Relaxed structures from a DFT study of F on O's site in amorphous Ga-Zn oxide (Ga:Zn = 1:1)

They can include metastable forms and reference structures, such as a clean host or a free molecule. Learned potentials proposed many of the starting structures, and made any amorphous part.

A periodic cell (FGa36O89Zn36, charge +1), relaxed in r2SCAN:
162
Lattice="12.6973 0 0 0 12.6973 0 0 0 12.6973" pbc="T T T"
Zn 7.084 7.303 0.043
O 7.993 0.927 0.1
O 0.419 7.269 0.205
O 5.39 1.041 0.251
Zn 6.749 2.475 0.422
Zn 3.733 1.732 0.792
Ga 0.438 5.544 0.86
O 7.139 11.256 0.971
Zn 11.941 8.761 1.197
O 2.869 11.709 1.173
O 7.826 8.438 1.429
O 10.245 12.289 1.362
Zn 10.089 4.568 1.542
O 5.835 6.201 1.473
Zn 0.878 11.77 1.519
Ga 11.255 1.263 1.59
Ga 8.392 12.52 1.572
O 0.358 0.961 1.744
O 3.059 8.13 1.789
F 1.931 5.105 1.999
O 7.062 3.385 2.109
O 11.857 5.33 2.147
O 0.478 9.956 2.073
Ga 6.873 9.806 2.159
O 10.368 2.766 2.311
O 8.739 5.766 2.337
Ga 6.976 5.18 2.507
O 10.744 7.965 2.514
O 3.473 1.53 2.622
Zn 4.686 7.371 2.58
Ga 8.957 7.604 2.597
Ga 1.778 8.921 2.803
Ga 3.454 12.37 2.779
O 7.782 0.678 3.067
O 5.543 9.012 3.151
Ga 11.753 6.701 3.368
O 0.819 7.374 3.364
O 7.967 10.631 3.37
Zn 0.718 1.18 3.619
Ga 7.38 2.376 3.594
Ga 2.001 5.988 3.649
O 4.853 11.761 3.725
O 1.849 12.247 3.745
O 11.366 0.851 3.848
Zn 6.702 12.093 4.03
Ga 10.429 2.442 4.127
O 3.708 6.344 4.067
O 6.482 5.318 4.261
Zn 3.887 1.901 4.411
O 8.455 8.005 4.395
O 2.486 9.616 4.376
Zn 4.454 9.961 4.418
O 5.912 2.309 4.753
O 8.738 2.864 4.754
Zn 10.824 11.999 4.876
O 1.647 2.166 5.003
O 1.067 5.193 4.969
Ga 8.267 9.887 5.045
Ga 1.521 11.017 5.039
O 11.26 6.492 5.092
O 11.524 3.315 5.415
Zn 7.238 6.695 5.351
O 10.07 10.21 5.361
Zn 5.78 4.098 5.536
O 12.502 11.11 5.613
Ga 0.683 3.572 5.667
O 7.335 11.484 5.744
Zn 9.797 7.518 5.845
Ga 3.891 6.456 5.912
O 3.957 1.124 6.12
O 9.86 0.463 6.16
Zn 0.346 6.725 6.155
O 5.506 7.304 6.207
Zn 10.559 4.914 6.406
O 8.801 5.935 6.429
O 4.568 10.027 6.392
Zn 5.7 1.087 6.532
Zn 8.168 2.788 6.641
O 2.33 7.084 6.619
Ga 11.427 9.763 6.578
Zn 2.154 1.157 6.721
O 4.232 4.765 6.704
O 7.625 8.971 6.722
Zn 11.065 1.781 6.814
O 2.002 11.724 6.799
Ga 8.425 12.361 6.924
O 12.659 8.461 7.055
Ga 5.815 8.883 7.104
O 6.792 4.023 7.3
O 0.046 1.053 7.422
O 7.305 1.116 7.458
O 9.887 3.22 7.473
O 1.032 3.674 7.485
O 10.162 8.455 7.594
Ga 3.423 10.782 7.604
O 11.771 5.939 7.677
Ga 0.243 11.929 7.652
O 11.357 11.062 7.899
Zn 8.112 5.58 8.136
Ga 5.421 4.956 8.179
Ga 8.672 9.38 8.22
Zn 2.853 3.618 8.28
Ga 2.311 7.764 8.304
O 8.587 11.226 8.317
Ga 11.683 7.673 8.577
O 2.483 9.553 8.578
O 2.542 1.646 8.663
O 4.377 11.838 8.75
O 6.457 6.319 8.811
Zn 0.503 2.221 8.938
Zn 0.157 4.978 8.896
O 5.782 9.128 8.951
O 3.816 6.967 9.112
Ga 9.75 3.25 9.296
O 1.042 6.951 9.442
Zn 7.067 1.107 9.469
O 4.351 4.188 9.454
O 0.576 11.779 9.562
Ga 3.678 0.583 9.654
O 8.918 4.827 9.691
O 11.541 3.415 9.832
Ga 5.465 7.51 9.822
Zn 11.346 10.847 9.79
O 8.811 1.826 9.919
O 1.689 4.302 9.924
O 12.226 9.116 9.897
Zn 5.557 10.771 9.94
O 5.225 1.569 9.965
O 8.651 9.242 10.044
Zn 1.329 9.942 10.094
Zn 2.764 5.899 10.336
O 10.959 6.908 10.299
Zn 8.535 11.166 10.297
O 6.933 12.132 10.559
O 0.655 1.861 10.901
Ga 4.875 3.111 10.884
O 10.2 11.875 11
Ga 0.906 0.068 11.117
Ga 9.709 5.717 11.075
Zn 12.65 7.577 11.084
O 2.766 12.535 11.146
Ga 1.729 3.304 11.447
Zn 9.745 8.463 11.399
Zn 9.447 1.055 11.538
O 5.569 7.298 11.597
Ga 11.611 3.222 11.716
O 2.333 9.541 11.699
O 5.047 10.884 11.828
O 3.35 2.792 11.966
O 5.944 3.954 12.06
O 8.806 6.918 12.051
O 3.007 6 12.204
Ga 3.293 11.017 12.224
O 10.371 4.493 12.283
Ga 6.26 12.266 12.336
O 0.067 11.74 12.366
O 11.013 1.684 12.454
O 0.428 4.042 12.511
Zn 4.891 5.603 12.511
O 10.784 9.536 12.591
Ga 10.973 11.338 12.607
Zn 2.58 7.844 12.651

A periodic cell (FGa36O89Zn36, charge +1), relaxed in HSE06:
162
Lattice="12.6973 0 0 0 12.6973 0 0 0 12.6973" pbc="T T T"
Zn 7.103 7.297 0.031
O 7.985 0.918 0.095
O 0.42 7.247 0.198
O 5.39 1.035 0.274
Zn 6.748 2.476 0.414
Zn 3.756 1.77 0.818
Ga 0.435 5.531 0.858
O 7.135 11.253 0.969
Zn 11.943 8.758 1.197
O 2.885 11.697 1.219
O 10.23 12.293 1.349
O 7.83 8.427 1.432
Zn 10.102 4.564 1.534
O 5.843 6.204 1.465
Zn 0.887 11.757 1.511
Ga 11.24 1.26 1.56
Ga 8.381 12.518 1.567
O 0.327 0.935 1.745
O 3.048 8.127 1.796
F 1.932 5.102 1.999
O 7.069 3.388 2.104
Ga 6.887 9.8 2.149
O 0.481 9.947 2.083
O 11.867 5.327 2.15
O 10.387 2.759 2.309
O 8.745 5.766 2.318
Ga 6.986 5.182 2.493
O 10.751 7.949 2.509
O 3.488 1.554 2.65
Zn 4.692 7.386 2.571
Ga 8.967 7.597 2.592
Ga 1.779 8.919 2.814
Ga 3.455 12.402 2.811
O 7.758 0.67 3.054
O 5.521 9.056 3.116
Ga 11.763 6.697 3.368
O 0.825 7.37 3.375
O 7.975 10.624 3.357
Zn 0.658 1.149 3.622
Ga 7.368 2.366 3.581
Ga 2.008 5.987 3.647
O 4.816 11.823 3.829
O 1.852 12.264 3.772
O 11.343 0.839 3.879
Zn 6.699 12.077 4.031
Ga 10.426 2.436 4.12
O 3.709 6.354 4.057
O 6.501 5.343 4.24
Zn 3.756 2.023 4.447
O 8.469 8.007 4.387
O 2.482 9.629 4.379
Zn 4.453 9.98 4.425
O 5.902 2.324 4.725
O 8.734 2.84 4.736
Zn 10.816 11.993 4.915
O 1.593 2.159 4.972
O 1.076 5.186 4.961
Ga 8.301 9.883 5.03
O 11.268 6.493 5.086
Ga 1.531 11.028 5.051
O 11.514 3.312 5.412
Zn 7.247 6.709 5.35
O 10.108 10.18 5.351
Zn 5.776 4.125 5.496
Ga 0.671 3.573 5.657
O 12.529 11.124 5.665
O 7.368 11.446 5.722
Zn 9.802 7.51 5.847
Ga 3.908 6.494 5.896
Zn 0.355 6.73 6.143
O 9.837 0.452 6.187
O 5.515 7.353 6.175
O 3.896 1.65 6.292
Zn 10.562 4.913 6.408
O 8.804 5.932 6.434
O 4.581 10.044 6.407
Zn 5.657 1.319 6.54
Zn 8.184 2.774 6.629
O 2.343 7.102 6.604
Ga 11.44 9.756 6.597
Zn 2.109 1.164 6.743
O 4.264 4.817 6.662
O 7.649 8.967 6.725
Zn 11.058 1.768 6.807
O 2.041 11.754 6.798
Ga 8.383 12.36 6.922
O 12.664 8.453 7.06
Ga 5.84 8.905 7.101
O 6.782 3.992 7.274
O 0.036 1.041 7.434
O 7.268 1.108 7.447
O 9.886 3.21 7.476
O 1.053 3.64 7.467
O 10.179 8.451 7.594
Ga 3.424 10.765 7.621
O 11.79 5.93 7.668
Ga 0.245 11.92 7.653
O 11.364 11.048 7.914
Ga 5.416 4.939 8.146
Zn 8.104 5.556 8.136
Zn 2.882 3.514 8.25
Ga 8.697 9.387 8.21
Ga 2.317 7.749 8.297
O 8.575 11.227 8.309
Ga 11.695 7.659 8.573
O 2.466 9.539 8.565
O 2.489 1.59 8.738
O 6.444 6.299 8.781
O 4.352 11.816 8.783
Zn 0.199 4.963 8.859
O 5.781 9.118 8.948
Zn 0.489 2.207 8.963
O 3.815 6.96 9.11
Ga 9.749 3.234 9.295
O 4.358 4.144 9.408
O 1.054 6.924 9.429
Zn 7.05 1.089 9.464
O 0.585 11.768 9.566
Ga 3.662 0.554 9.694
O 8.934 4.816 9.686
O 11.54 3.384 9.825
Ga 5.468 7.492 9.8
Zn 11.368 10.83 9.802
O 8.794 1.825 9.916
O 1.701 4.261 9.912
O 12.246 9.094 9.902
O 5.206 1.546 9.983
O 8.68 9.248 10.028
Zn 5.55 10.754 9.958
Zn 1.344 9.932 10.104
Zn 2.764 5.867 10.316
O 10.966 6.896 10.284
Zn 8.537 11.166 10.284
O 6.929 12.118 10.568
O 0.635 1.846 10.939
Ga 4.861 3.104 10.87
O 10.202 11.862 11
Ga 0.901 0.055 11.124
Ga 9.721 5.71 11.065
Zn 12.658 7.542 11.071
O 2.752 12.52 11.186
Ga 1.726 3.284 11.443
Zn 9.758 8.456 11.384
Zn 9.435 1.041 11.527
O 5.602 7.284 11.568
Ga 11.62 3.215 11.706
O 2.342 9.544 11.716
O 5.039 10.893 11.844
O 3.349 2.797 11.971
O 5.935 3.941 12.038
O 8.819 6.912 12.03
O 3.026 6.007 12.178
O 10.392 4.495 12.272
Ga 3.294 11.015 12.262
Ga 6.256 12.268 12.34
O 10.99 1.694 12.444
O 0.053 11.732 12.367
O 0.433 4.042 12.499
Zn 4.907 5.609 12.497
O 10.785 9.532 12.593
Ga 10.963 11.331 12.609
Zn 2.581 7.835 12.659

A periodic cell (Ga36O90Zn36), relaxed in r2SCAN:
162
Lattice="12.6973 0 0 0 12.6973 0 0 0 12.6973" pbc="T T T"
Zn 7.096 7.325 0.023
O 7.925 0.921 0.126
O 0.417 7.211 0.219
O 5.313 1.058 0.305
Zn 6.691 2.489 0.396
Zn 3.708 1.886 0.87
Ga 0.568 5.457 0.977
O 7.07 11.258 0.982
Zn 11.965 8.696 1.164
O 2.833 11.689 1.249
O 5.817 6.241 1.43
O 7.809 8.445 1.435
O 10.169 12.276 1.381
Zn 10.091 4.562 1.52
Zn 0.838 11.718 1.539
Ga 11.185 1.243 1.562
Ga 8.319 12.508 1.611
O 0.271 0.9 1.757
O 3.047 8.213 1.759
O 2.017 5.001 1.95
O 7.001 3.409 2.086
O 11.802 5.337 2.126
O 0.444 9.916 2.108
Ga 6.85 9.806 2.168
O 10.326 2.741 2.306
O 8.728 5.775 2.298
Ga 6.963 5.214 2.451
O 10.745 7.982 2.527
Zn 4.634 7.389 2.56
Ga 8.967 7.606 2.574
O 3.449 1.581 2.69
Ga 1.746 8.871 2.842
Ga 3.413 12.429 2.822
O 7.672 0.686 3.082
O 5.511 9.04 3.159
O 7.956 10.662 3.35
Ga 11.753 6.692 3.353
Ga 2.006 5.844 3.516
O 0.817 7.344 3.456
Zn 0.598 1.137 3.625
Ga 7.263 2.391 3.581
O 1.807 12.268 3.789
O 11.286 0.831 3.909
O 4.76 11.827 3.857
O 3.666 6.42 4.041
Ga 10.358 2.433 4.122
Zn 6.63 12.095 4.083
O 6.489 5.401 4.203
O 8.457 8.017 4.381
O 2.45 9.621 4.404
Zn 4.408 9.973 4.427
Zn 3.661 2.121 4.497
O 5.758 2.381 4.687
O 8.656 2.857 4.726
O 1.544 2.124 4.976
O 1.119 5.189 4.997
Ga 8.281 9.89 5.018
Zn 10.764 12.004 4.955
O 11.226 6.464 5.079
Ga 1.498 11.025 5.067
Zn 7.193 6.765 5.339
O 11.467 3.31 5.407
Zn 5.606 4.229 5.368
O 10.083 10.191 5.357
Ga 0.635 3.582 5.638
O 12.499 11.143 5.713
O 7.325 11.413 5.734
Zn 9.777 7.494 5.839
Ga 3.837 6.605 5.855
Zn 0.369 6.761 6.06
O 9.767 0.463 6.216
O 5.482 7.413 6.152
O 3.78 2.06 6.45
Zn 10.55 4.915 6.399
O 8.732 5.914 6.439
O 4.538 10.076 6.415
Zn 8.151 2.829 6.62
O 4.2 4.929 6.623
O 2.298 7.21 6.594
Ga 11.4 9.743 6.61
Zn 2.057 1.149 6.746
Zn 5.603 1.806 6.732
O 7.639 8.951 6.725
Zn 11.008 1.777 6.827
O 2.026 11.793 6.803
Ga 8.286 12.382 6.94
O 12.634 8.448 7.043
Ga 5.824 8.959 7.089
O 6.522 3.768 7.171
O 1.048 3.612 7.443
O 12.673 1.045 7.45
O 7.208 1.135 7.471
O 9.833 3.236 7.474
O 10.145 8.412 7.601
Ga 3.389 10.787 7.646
O 11.759 5.906 7.659
Ga 0.179 11.924 7.676
O 11.296 11.026 7.942
Zn 2.971 3.397 7.991
Ga 5.389 4.955 8.083
Zn 8.197 5.756 8.207
Ga 8.684 9.401 8.21
Ga 2.279 7.785 8.308
O 8.495 11.237 8.331
Ga 11.717 7.627 8.579
O 2.411 9.576 8.595
O 6.439 6.292 8.732
O 2.429 1.54 8.751
Zn 0.221 4.954 8.806
O 4.326 11.817 8.816
O 5.78 9.137 8.947
Zn 0.489 2.235 8.976
O 3.805 6.982 9.063
Ga 9.695 3.238 9.303
O 4.297 4.154 9.339
O 0.989 6.937 9.38
Zn 7.001 1.078 9.472
O 0.517 11.762 9.586
Ga 3.606 0.543 9.733
O 8.879 4.836 9.695
O 11.483 3.353 9.813
Ga 5.453 7.499 9.771
Zn 11.308 10.802 9.835
O 8.732 1.834 9.938
O 1.654 4.236 9.888
O 12.198 9.07 9.933
O 5.155 1.557 9.974
O 8.676 9.233 10.033
Zn 5.51 10.749 9.987
Zn 1.281 9.935 10.147
Zn 2.824 5.758 10.204
O 10.951 6.86 10.303
Zn 8.474 11.147 10.314
O 6.881 12.127 10.595
Ga 4.8 3.132 10.835
O 0.592 1.851 10.96
O 10.142 11.846 11.025
Ga 0.842 0.059 11.147
Ga 9.702 5.686 11.102
Zn 12.667 7.47 11.092
O 2.695 12.503 11.215
Zn 9.798 8.435 11.361
Zn 9.37 1.036 11.546
Ga 1.671 3.32 11.459
O 5.627 7.284 11.532
Ga 11.574 3.178 11.696
O 2.288 9.531 11.732
O 4.988 10.896 11.865
O 3.306 2.809 11.959
O 5.896 3.954 12.006
O 3.037 6.028 12.059
O 8.825 6.921 12.058
O 10.251 4.38 12.258
Ga 3.237 10.996 12.295
O 10.955 1.641 12.439
O 0.008 11.709 12.386
Ga 6.19 12.291 12.368
O 0.34 4.071 12.456
Zn 4.871 5.629 12.484
O 10.754 9.511 12.62
Ga 10.912 11.312 12.638
Zn 2.508 7.788 12.662

A periodic cell (FGa36O89Zn36, charge -1), relaxed in r2SCAN:
162
Lattice="12.6973 0 0 0 12.6973 0 0 0 12.6973" pbc="T T T"
O 8.032 0.983 0.082
O 5.402 1.055 0.096
Zn 7.051 7.296 0.106
O 0.399 7.327 0.194
Zn 6.699 2.469 0.475
Zn 3.617 1.105 0.782
Ga 0.4 5.606 0.854
O 2.884 12.004 0.919
O 7.173 11.281 0.976
Zn 11.94 8.853 1.292
O 10.292 12.31 1.324
O 7.837 8.46 1.441
O 5.8 6.177 1.516
Ga 8.444 12.572 1.508
Ga 11.313 1.277 1.56
Zn 10.069 4.601 1.58
Zn 1.077 11.803 1.578
O 0.402 0.988 1.812
O 3.065 8.248 1.771
F 1.905 5.528 1.952
O 11.831 5.369 2.141
O 0.578 9.986 2.082
O 7.043 3.349 2.165
Ga 6.862 9.819 2.174
O 10.44 2.784 2.293
O 8.675 5.758 2.37
O 10.713 7.958 2.516
Ga 6.916 5.145 2.566
Zn 4.609 7.373 2.576
Ga 8.931 7.597 2.63
O 3.765 1.53 2.685
Ga 1.755 8.812 2.9
O 7.919 0.688 3.058
O 5.611 8.923 3.173
Ga 11.772 6.715 3.398
O 7.985 10.581 3.412
O 5.031 11.609 3.526
Ga 7.45 2.364 3.649
Zn 3.142 2.985 3.567
Zn 0.626 1.102 3.723
Ga 2.5 5.163 3.75
O 0.679 7.554 3.707
Ga 3.741 0.127 3.844
O 1.933 12.313 3.838
O 11.346 0.848 3.874
Zn 6.815 12.096 3.956
Ga 10.478 2.482 4.115
O 3.652 6.533 4.132
O 6.404 5.217 4.322
Zn 4.463 9.919 4.34
O 8.425 7.965 4.436
O 2.521 9.623 4.407
O 8.823 2.949 4.738
Zn 10.76 11.984 4.863
O 1.608 2.194 5.035
O 6.195 2.196 4.99
O 1.103 5.222 4.962
Ga 1.463 10.975 4.986
O 11.197 6.404 5.09
Ga 8.207 9.834 5.082
O 12.408 10.926 5.289
Zn 7.232 6.593 5.368
O 9.958 10.253 5.448
O 11.537 3.309 5.452
Zn 5.69 3.959 5.601
O 4.011 0.485 5.673
Ga 0.66 3.643 5.73
Zn 0.65 7.075 5.68
O 7.223 11.58 5.783
Ga 3.942 6.485 5.948
Zn 9.811 7.48 5.867
O 9.813 0.474 6.133
Zn 5.79 0.636 6.236
O 5.571 7.26 6.285
Zn 10.551 4.929 6.426
O 4.553 9.968 6.356
Zn 2.404 1.125 6.509
O 8.753 5.952 6.475
Ga 11.463 9.756 6.484
Zn 8.055 2.719 6.596
O 2.413 7.153 6.659
Zn 10.99 1.796 6.829
O 4.206 4.758 6.782
O 7.599 9.049 6.764
O 1.897 11.702 6.783
O 12.644 8.399 6.953
Ga 8.423 12.363 6.953
Ga 5.799 8.87 7.131
O 6.774 4.019 7.372
O 7.233 1.053 7.475
O 12.651 1.112 7.48
O 9.787 3.213 7.458
O 1.024 3.736 7.535
Ga 3.386 10.76 7.52
O 10.181 8.473 7.578
O 11.467 11.072 7.783
Ga 0.291 12.043 7.764
O 11.539 5.866 7.861
Zn 8.077 5.549 8.169
Ga 8.717 9.388 8.227
Zn 2.852 3.649 8.294
Ga 5.411 4.892 8.28
O 8.709 11.235 8.332
O 2.659 1.633 8.393
Ga 2.292 7.767 8.351
Ga 11.699 7.624 8.511
O 2.46 9.574 8.563
O 4.427 11.828 8.597
Zn 0.496 2.283 8.919
Zn 0.158 5.027 8.898
O 6.423 6.279 8.907
O 5.763 9.11 8.973
O 3.782 6.992 9.186
Ga 9.727 3.263 9.281
Zn 7.044 1.135 9.445
O 0.969 6.96 9.411
Ga 3.714 0.576 9.493
O 4.309 4.164 9.569
O 0.506 11.786 9.614
O 8.881 4.815 9.738
Zn 11.284 10.842 9.685
O 12.2 9.129 9.812
O 5.2 1.578 9.929
O 8.804 1.82 9.907
O 11.507 3.396 9.857
Ga 5.447 7.508 9.876
Zn 5.533 10.789 9.895
O 1.666 4.285 9.974
O 8.663 9.258 10.055
Zn 1.293 9.954 10.078
Zn 8.533 11.177 10.313
Zn 2.813 5.823 10.356
O 10.903 6.972 10.377
O 6.927 12.129 10.535
O 0.735 1.856 10.832
O 2.793 12.467 10.912
Ga 4.796 2.993 11.027
O 10.226 11.878 10.977
Ga 0.958 0.079 11.13
Ga 9.676 5.741 11.093
Zn 12.598 7.645 11.083
Zn 9.745 8.463 11.432
Zn 9.484 1.077 11.513
Ga 1.743 3.288 11.517
O 2.327 9.521 11.647
Ga 11.583 3.285 11.728
O 5.541 7.309 11.653
O 5.048 10.848 11.789
O 3.293 2.637 12.102
O 5.899 3.94 12.096
O 8.752 6.931 12.067
O 2.998 6 12.217
Ga 3.275 11.013 12.155
O 10.338 4.522 12.316
Ga 6.25 12.229 12.312
O 11.068 1.698 12.428
O 0.125 11.797 12.412
O 0.413 4.062 12.537
Zn 4.872 5.584 12.537
O 10.831 9.556 12.589
Ga 11.048 11.357 12.573
Zn 2.535 7.845 12.68

A periodic cell (FGa36O89Zn36, charge -1), relaxed in HSE06:
162
Lattice="12.6973 0 0 0 12.6973 0 0 0 12.6973" pbc="T T T"
O 5.41 1.034 0.12
O 8.034 0.987 0.076
Zn 7.06 7.29 0.112
O 0.39 7.312 0.183
Zn 6.691 2.466 0.476
Zn 3.625 1.096 0.791
Ga 0.399 5.601 0.854
O 2.872 12.001 0.905
O 7.176 11.279 0.979
Zn 11.928 8.849 1.287
O 10.284 12.322 1.313
O 7.843 8.457 1.448
O 5.804 6.176 1.518
Ga 8.439 12.582 1.495
Ga 11.311 1.284 1.556
Zn 10.076 4.605 1.582
Zn 1.069 11.798 1.563
O 0.389 0.979 1.819
O 3.048 8.244 1.784
F 1.9 5.507 1.947
O 11.835 5.376 2.142
O 0.568 9.98 2.082
O 7.044 3.35 2.17
Ga 6.869 9.815 2.17
O 10.453 2.788 2.3
O 8.672 5.762 2.363
O 10.713 7.949 2.521
Ga 6.919 5.143 2.563
Zn 4.605 7.378 2.575
Ga 8.933 7.595 2.636
O 3.751 1.529 2.691
Ga 1.743 8.818 2.907
O 7.912 0.69 3.042
O 5.595 8.943 3.148
Ga 11.776 6.714 3.402
O 7.976 10.573 3.418
O 5.019 11.627 3.54
Ga 7.454 2.36 3.647
Zn 3.137 2.993 3.559
Zn 0.62 1.095 3.727
O 0.68 7.551 3.71
Ga 2.489 5.177 3.758
Ga 3.736 0.143 3.861
O 11.343 0.855 3.884
Zn 6.813 12.092 3.936
O 1.934 12.321 3.862
Ga 10.484 2.485 4.117
O 3.657 6.528 4.138
O 6.416 5.222 4.316
Zn 4.453 9.932 4.331
O 8.421 7.97 4.435
O 2.51 9.634 4.406
O 8.826 2.932 4.735
Zn 10.761 11.987 4.869
O 1.593 2.197 5.044
O 6.199 2.196 4.982
O 1.099 5.223 4.972
Ga 1.46 10.981 4.995
O 11.191 6.405 5.086
Ga 8.211 9.839 5.082
O 12.407 10.925 5.288
Zn 7.233 6.593 5.374
O 9.96 10.246 5.445
O 11.538 3.311 5.456
Zn 5.701 3.963 5.594
O 4.012 0.503 5.683
Ga 0.66 3.645 5.735
Zn 0.652 7.082 5.686
O 7.221 11.612 5.773
Ga 3.947 6.487 5.949
Zn 9.805 7.481 5.858
O 9.818 0.472 6.141
Zn 5.802 0.638 6.226
O 5.57 7.27 6.284
Zn 10.555 4.939 6.432
O 4.549 9.97 6.358
Zn 2.401 1.127 6.512
O 8.756 5.958 6.484
Ga 11.464 9.767 6.482
Zn 8.062 2.724 6.601
O 2.421 7.153 6.662
Zn 10.991 1.798 6.827
O 4.218 4.767 6.768
O 7.589 9.077 6.756
O 1.89 11.694 6.793
Ga 8.418 12.378 6.948
O 12.621 8.398 6.953
Ga 5.794 8.875 7.13
O 6.774 4.022 7.365
O 7.238 1.062 7.483
O 12.641 1.109 7.507
O 9.793 3.216 7.468
O 1.026 3.737 7.537
Ga 3.383 10.755 7.522
O 10.164 8.483 7.569
O 11.475 11.07 7.786
Ga 0.291 12.047 7.776
O 11.555 5.886 7.865
Zn 8.073 5.532 8.172
Ga 8.711 9.409 8.213
Zn 2.851 3.628 8.317
Ga 5.407 4.893 8.268
O 8.704 11.248 8.319
O 2.664 1.62 8.397
Ga 2.321 7.753 8.355
Ga 11.656 7.641 8.5
O 2.469 9.557 8.556
O 4.413 11.814 8.609
Zn 0.481 2.296 8.932
Zn 0.187 5.047 8.884
O 6.425 6.268 8.898
O 5.767 9.099 8.971
O 3.804 6.971 9.179
Ga 9.731 3.259 9.287
Ga 3.714 0.568 9.498
Zn 7.042 1.132 9.453
O 1.037 6.931 9.45
O 4.323 4.144 9.551
O 0.509 11.769 9.618
O 8.897 4.813 9.739
Zn 11.299 10.828 9.687
O 12.211 9.103 9.795
O 5.194 1.565 9.948
O 8.804 1.828 9.915
O 11.506 3.39 9.865
Ga 5.459 7.493 9.87
Zn 5.53 10.778 9.899
O 1.675 4.26 9.977
O 8.682 9.277 10.036
Zn 1.304 9.939 10.066
Zn 8.542 11.193 10.298
Zn 2.771 5.846 10.362
O 10.897 6.974 10.365
O 6.925 12.118 10.543
O 0.735 1.841 10.84
O 2.787 12.456 10.906
Ga 4.787 2.996 11.018
O 10.234 11.876 10.973
Ga 0.958 0.069 11.128
Ga 9.678 5.745 11.09
Zn 12.604 7.612 11.063
Zn 9.742 8.467 11.421
Zn 9.49 1.08 11.515
Ga 1.74 3.27 11.52
O 5.565 7.301 11.641
O 2.325 9.522 11.647
Ga 11.584 3.297 11.73
O 5.042 10.844 11.792
O 3.293 2.629 12.095
O 5.89 3.928 12.09
O 8.752 6.937 12.05
O 3.01 6.012 12.213
Ga 3.271 11.011 12.15
O 10.35 4.54 12.315
Ga 6.244 12.216 12.314
O 11.064 1.719 12.433
O 0.112 11.803 12.407
O 0.418 4.064 12.529
Zn 4.88 5.588 12.531
O 10.827 9.564 12.584
Ga 11.04 11.361 12.573
Zn 2.527 7.847 12.693
